Relaxed surfaces of Ge (Cmcm)

Miller indices refer to the conventional cell with roughly a = 4.0 Å, b = 11.1 Å, c = 13.2 Å. A slab's termination, or an adsorbate's site, needn't be the most stable one. Unless it was free, the lattice is the bulk crystal's, which may come from another functional.

A (153) slab (Ge72), relaxed in r2SCAN+rVV10:
72
Lattice="11.4256 0 0 -0.9747 14.3869 0 0 0 24.3924" pbc="T T F"
Ge 2.041 10.834 7.041
Ge 1.691 2.369 7.055
Ge 8.076 11.818 7.136
Ge 7.939 4.221 7.834
Ge 2.378 8.363 8.095
Ge 9.838 13.203 8.108
Ge 1.062 4.5 8.32
Ge 5.2 4.541 8.38
Ge 11.263 1.199 8.454
Ge 3.007 6.006 8.531
Ge -0.007 11.396 8.514
Ge 4.094 11.82 8.588
Ge 3.778 2.426 8.72
Ge 10.146 5.432 8.742
Ge 9.311 10.031 8.662
Ge 8.934 2.095 8.754
Ge 4.341 9.44 8.947
Ge 6.567 12.489 9.069
Ge 10.123 7.777 9.602
Ge 7.541 0.422 9.95
Ge 1.029 8.427 10.183
Ge 2.213 3.455 10.344
Ge 5.191 1.179 10.372
Ge 9.13 3.968 10.449
Ge 7.668 10.696 10.447
Ge 6.664 4.644 10.53
Ge 5.996 8.874 10.56
Ge 0.879 10.852 10.695
Ge 0.615 1.606 10.764
Ge 3.174 11.626 10.92
Ge 6.801 6.822 11.617
Ge 9.084 7.674 11.836
Ge 3.16 13.879 11.838
Ge 5.512 3.037 11.994
Ge 4.158 9.704 12.104
Ge 8.554 0.78 12.232
Ge 10.254 2.556 12.16
Ge 2.25 8.02 12.288
Ge 1.871 0.299 12.398
Ge 3.247 3.845 12.554
Ge 8.75 10.049 12.557
Ge -0.394 10.901 12.776
Ge 3.234 6.097 13.472
Ge 6.767 1.73 13.628
Ge 5.529 6.871 13.697
Ge 0.412 8.849 13.833
Ge 10.165 7.028 13.946
Ge -0.256 13.08 13.863
Ge 8.704 13.756 13.943
Ge 2.192 2.158 14.021
Ge 4.194 14.269 14.049
Ge 5.378 9.296 14.21
Ge -0.159 2.915 14.442
Ge 7.71 9.947 14.791
Ge -0.16 5.234 15.323
Ge 2.067 8.283 15.446
Ge 9.874 1.241 15.638
Ge 3.605 0.91 15.672
Ge 8.522 7.692 15.73
Ge 7.687 12.291 15.65
Ge 2.313 5.903 15.804
Ge 7.545 2.137 15.938
Ge 6.415 6.327 15.879
Ge 3.401 11.718 15.861
Ge 1.207 13.182 16.012
Ge 5.346 13.223 16.073
Ge 7.995 4.52 16.285
Ge 4.029 9.361 16.298
Ge 9.895 13.502 16.558
Ge 5.691 0.968 17.338
Ge 9.758 5.905 17.256
Ge 4.367 6.89 17.352

A (043) slab (Ge120), relaxed in r2SCAN+rVV10 with the first 42 atoms held:
120
Lattice="7.9802 0 0 1.995 31.161 0 0 0 25.655" pbc="T T F"
Ge 1.995 24.375 10.726
Ge 5.985 24.375 10.726
Ge 3.99 16.683 10.882
Ge 7.98 16.683 10.882
Ge 1.995 30.749 11
Ge 5.985 30.749 11
Ge 3.99 29.439 11.652
Ge 7.98 29.439 11.652
Ge 3.99 12.344 11.771
Ge 7.98 12.344 11.771
Ge 1.995 4.652 11.926
Ge 5.985 4.652 11.926
Ge 3.99 8.043 12.047
Ge 7.98 8.043 12.047
Ge 3.99 24.236 12.133
Ge 7.98 24.236 12.133
Ge 1.995 13.676 12.242
Ge 5.985 13.676 12.242
Ge 3.99 1.264 12.761
Ge 7.98 1.264 12.761
Ge 3.99 21.866 12.871
Ge 7.98 21.866 12.871
Ge 1.995 6.897 12.956
Ge 5.985 6.897 12.956
Ge 3.99 10.288 13.077
Ge 7.98 10.288 13.077
Ge 1.995 2.597 13.233
Ge 5.985 2.597 13.233
Ge 3.99 16.662 13.351
Ge 7.98 16.662 13.351
Ge 1.995 15.353 14.003
Ge 5.985 15.353 14.003
Ge 3.99 29.418 14.122
Ge 7.98 29.418 14.122
Ge 1.995 21.727 14.277
Ge 5.985 21.727 14.277
Ge 3.99 25.118 14.398
Ge 7.98 25.118 14.398
Ge 1.995 10.149 14.484
Ge 5.985 10.149 14.484
Ge 1.995 30.751 14.593
Ge 5.985 30.751 14.593
Ge 5.979 4.897 6.874
Ge 2.014 9.499 7.106
Ge 9.297 21.567 7.137
Ge 6.614 21.604 7.172
Ge 3.255 1.628 7.291
Ge 1.961 27.775 7.412
Ge 6.002 9.308 7.51
Ge 2.071 5.081 7.751
Ge 7.995 29.385 8.087
Ge 1.049 1.777 8.164
Ge 4.127 3.78 8.178
Ge 7.927 3.918 8.174
Ge 5.992 13.983 8.242
Ge 3.853 29.244 8.183
Ge 5.97 6.999 8.322
Ge 3.984 10.281 8.303
Ge 8.021 10.268 8.315
Ge 1.689 19.453 8.334
Ge 5.815 19.56 8.391
Ge 5.872 30.689 8.443
Ge 1.998 7.409 8.454
Ge 1.976 30.826 8.57
Ge 5.972 26.222 9.018
Ge 1.992 13.478 9.092
Ge 4.215 12.489 9.235
Ge 7.758 12.476 9.239
Ge 2.1 22.138 9.532
Ge 7.762 18.743 9.642
Ge 3.758 18.8 9.581
Ge 6.17 22.117 9.607
Ge 1.976 26.554 9.676
Ge 4.021 7.095 9.8
Ge 7.93 7.126 9.788
Ge 7.81 27.687 9.944
Ge 4.137 27.594 10.025
Ge 5.992 15.3 10.359
Ge 1.998 15.45 10.391
Ge 3.964 4.719 10.491
Ge 8 4.763 10.514
Ge 4.102 21.042 10.559
Ge 8.155 21.032 10.635
Ge 3.966 18.47 14.866
Ge 7.924 18.332 15.123
Ge 1.934 7.799 15.218
Ge 6.018 7.797 15.223
Ge 1.966 23.997 15.411
Ge 5.997 24.008 15.402
Ge 8.239 27.407 15.432
Ge 4.205 27.333 15.462
Ge 1.963 19.676 15.628
Ge 5.918 19.687 15.666
Ge 2.286 2.477 15.781
Ge 5.769 2.484 15.767
Ge 8.019 1.573 15.897
Ge 5.95 15.428 16.494
Ge 2.085 15.465 16.509
Ge 3.974 7.602 16.558
Ge 4.027 0.917 16.717
Ge 2.102 4.694 16.733
Ge 5.959 4.703 16.713
Ge 7.972 7.897 16.696
Ge 2.18 26.568 16.689
Ge 6.295 26.652 16.675
Ge 1.939 11.097 16.784
Ge 6.159 11.162 16.783
Ge 3.034 13.27 16.818
Ge 4.035 16.99 16.815
Ge 8.006 16.703 17.046
Ge 4.067 9.947 17.209
Ge 8.019 5.573 17.556
Ge 5.269 13.33 17.602
Ge 6.685 24.52 17.837
Ge 9.381 24.485 17.837
Ge 4.031 5.544 17.932
Ge 2.927 19.109 17.972
Ge 8.002 10.051 18.109
Ge 8.428 18.979 18.053
Ge 5.42 19.091 18.107

A (043) slab (Ge120), relaxed in r2SCAN+rVV10 with the first 42 atoms held:
120
Lattice="7.9802 0 0 1.995 31.161 0 0 0 25.655" pbc="T T F"
Ge 1.995 24.375 10.726
Ge 5.985 24.375 10.726
Ge 3.99 16.683 10.882
Ge 7.98 16.683 10.882
Ge 1.995 30.749 11
Ge 5.985 30.749 11
Ge 3.99 29.439 11.652
Ge 7.98 29.439 11.652
Ge 3.99 12.344 11.771
Ge 7.98 12.344 11.771
Ge 1.995 4.652 11.926
Ge 5.985 4.652 11.926
Ge 3.99 8.043 12.047
Ge 7.98 8.043 12.047
Ge 3.99 24.236 12.133
Ge 7.98 24.236 12.133
Ge 1.995 13.676 12.242
Ge 5.985 13.676 12.242
Ge 3.99 1.264 12.761
Ge 7.98 1.264 12.761
Ge 3.99 21.866 12.871
Ge 7.98 21.866 12.871
Ge 1.995 6.897 12.956
Ge 5.985 6.897 12.956
Ge 3.99 10.288 13.077
Ge 7.98 10.288 13.077
Ge 1.995 2.597 13.233
Ge 5.985 2.597 13.233
Ge 3.99 16.662 13.351
Ge 7.98 16.662 13.351
Ge 1.995 15.353 14.003
Ge 5.985 15.353 14.003
Ge 3.99 29.418 14.122
Ge 7.98 29.418 14.122
Ge 1.995 21.727 14.277
Ge 5.985 21.727 14.277
Ge 3.99 25.118 14.398
Ge 7.98 25.118 14.398
Ge 1.995 10.149 14.484
Ge 5.985 10.149 14.484
Ge 1.995 30.751 14.593
Ge 5.985 30.751 14.593
Ge 5.956 4.902 6.873
Ge 2.007 9.499 7.137
Ge 9.3 21.58 7.144
Ge 6.612 21.601 7.169
Ge 3.252 1.626 7.296
Ge 1.957 27.762 7.393
Ge 5.995 9.313 7.477
Ge 2.045 5.073 7.742
Ge 8.003 29.377 8.091
Ge 1.042 1.776 8.159
Ge 4.104 3.786 8.184
Ge 7.898 3.91 8.16
Ge 6 13.991 8.244
Ge 3.849 29.236 8.179
Ge 5.984 7.008 8.319
Ge 3.984 10.276 8.312
Ge 8.005 10.267 8.317
Ge 1.769 19.457 8.314
Ge 5.89 19.53 8.364
Ge 5.873 30.68 8.441
Ge 2.014 7.398 8.457
Ge 1.983 30.82 8.568
Ge 5.964 26.221 9.02
Ge 2.001 13.471 9.091
Ge 4.228 12.49 9.231
Ge 7.76 12.48 9.239
Ge 2.05 22.137 9.547
Ge 7.841 18.728 9.61
Ge 3.83 18.793 9.565
Ge 6.112 22.117 9.604
Ge 1.966 26.55 9.662
Ge 4.039 7.098 9.799
Ge 7.946 7.125 9.786
Ge 7.8 27.682 9.948
Ge 4.128 27.593 10.025
Ge 5.99 15.302 10.362
Ge 1.997 15.445 10.391
Ge 3.967 4.726 10.493
Ge 8.002 4.76 10.503
Ge 4.057 21.044 10.561
Ge 8.094 21.03 10.633
Ge 3.96 18.468 14.87
Ge 7.923 18.336 15.121
Ge 1.945 7.798 15.219
Ge 6.034 7.797 15.224
Ge 1.974 23.998 15.41
Ge 6 24.003 15.401
Ge 4.072 27.334 15.475
Ge 8.094 27.414 15.454
Ge 1.96 19.676 15.632
Ge 5.915 19.686 15.659
Ge 2.267 2.476 15.776
Ge 5.75 2.481 15.769
Ge 7.999 1.562 15.919
Ge 5.939 15.423 16.495
Ge 2.082 15.466 16.511
Ge 3.987 7.605 16.557
Ge 4.009 0.918 16.715
Ge 2.084 4.691 16.728
Ge 5.935 4.705 16.708
Ge 7.983 7.893 16.702
Ge 2.035 26.593 16.709
Ge 6.15 26.642 16.695
Ge 1.91 11.099 16.788
Ge 6.136 11.158 16.78
Ge 3.02 13.266 16.826
Ge 4.03 16.993 16.822
Ge 7.997 16.698 17.039
Ge 4.042 9.948 17.215
Ge 8.001 5.565 17.558
Ge 5.257 13.326 17.608
Ge 6.652 24.508 17.834
Ge 9.348 24.482 17.84
Ge 4.01 5.546 17.927
Ge 2.902 19.111 17.993
Ge 7.98 10.05 18.111
Ge 8.395 18.95 18.097
Ge 5.407 19.1 18.107

A (151) slab (Ge72), relaxed in r2SCAN+rVV10:
72
Lattice="11.4256 0 0 3.4836 13.2929 0 0 0 24.5379" pbc="T T F"
Ge 3.78 0.024 6.634
Ge 5.618 6.808 6.67
Ge 7.786 0.737 6.991
Ge 11.759 8.964 7.278
Ge 8.864 11.277 7.295
Ge 9.907 4.283 7.648
Ge 9.38 8.924 7.653
Ge 11.364 11.469 7.693
Ge 7.52 5.261 7.822
Ge 5.3 12.495 7.946
Ge 3.592 6.195 8.046
Ge 9.59 1.947 8.126
Ge 12.77 7.22 8.883
Ge 5.698 8.155 8.93
Ge 11.125 0.219 8.971
Ge 8.029 7.405 8.979
Ge 4.256 0.457 9.18
Ge 6.633 1.453 9.183
Ge 5.762 10.574 9.421
Ge 11.081 5.403 9.604
Ge 6.576 3.924 9.688
Ge 8.085 11.333 9.658
Ge 12.776 11.914 9.703
Ge 4.288 4.774 9.904
Ge 9.304 6.614 10.888
Ge 4.616 7.085 10.864
Ge 11.063 13.249 10.938
Ge 2.345 7.931 11.069
Ge 0.831 0.291 11.152
Ge 3.082 1.235 11.205
Ge 13.751 10.339 11.37
Ge 4.616 11.147 11.482
Ge 3.039 3.641 11.649
Ge 12.207 4.573 11.684
Ge 7.586 4.981 11.7
Ge 9.316 11.626 11.701
Ge 5.789 6.319 12.837
Ge 7.542 12.967 12.837
Ge 12.593 6.727 12.854
Ge 10.336 7.659 12.889
Ge 8.759 0.153 13.055
Ge 11.05 0.961 13.168
Ge 10.293 10.065 13.333
Ge 12.544 11.008 13.386
Ge 11.03 3.368 13.469
Ge 4.071 4.686 13.649
Ge 5.795 11.343 13.6
Ge 8.759 4.215 13.674
Ge 9.087 6.525 14.634
Ge 6.799 7.375 14.85
Ge 4.083 12.679 14.835
Ge 2.294 5.896 14.934
Ge 8.773 13.26 14.88
Ge 7.613 0.725 15.116
Ge 6.742 9.847 15.355
Ge 9.119 10.842 15.358
Ge 7.677 3.145 15.608
Ge 5.346 3.894 15.559
Ge 13.675 11.08 15.567
Ge 12.031 4.079 15.655
Ge 3.785 9.352 16.412
Ge 9.783 5.105 16.492
Ge 11.559 12.098 16.591
Ge 5.855 6.039 16.716
Ge 5.495 13.123 16.845
Ge 3.995 2.376 16.885
Ge 3.468 7.017 16.889
Ge 4.511 0.023 17.243
Ge 1.616 2.336 17.26
Ge 5.589 10.562 17.547
Ge 7.757 4.492 17.868
Ge 9.595 11.276 17.904
